Relaxed crystal structures

HgCdS2 (P3m1), relaxed in HSE06:
{"group": "P3m1", "cell": {"a": 4.182, "c": 6.798}, "sites": [["Hg", "1a", 0, 0, 0], ["Cd", "1b", "1/3", "2/3", 0.4972], ["S", "1a", 0, 0, 0.3773], ["S", "1b", "1/3", "2/3", 0.8738]]}

InAlN2 (P3m1), relaxed in HSE06:
{"group": "P3m1", "cell": {"a": 3.306, "c": 5.429}, "sites": [["In", "1a", 0, 0, 0], ["Al", "1b", "1/3", "2/3", 0.5014], ["N", "1a", 0, 0, 0.4002], ["N", "1b", "1/3", "2/3", 0.844]]}

InGaN2 (P3m1), relaxed in HSE06:
{"group": "P3m1", "cell": {"a": 3.357, "c": 5.485}, "sites": [["Ga", "1a", 0, 0, 0], ["In", "1b", "1/3", "2/3", 0.4973], ["N", "1a", 0, 0, 0.351], ["N", "1b", "1/3", "2/3", 0.8926]]}
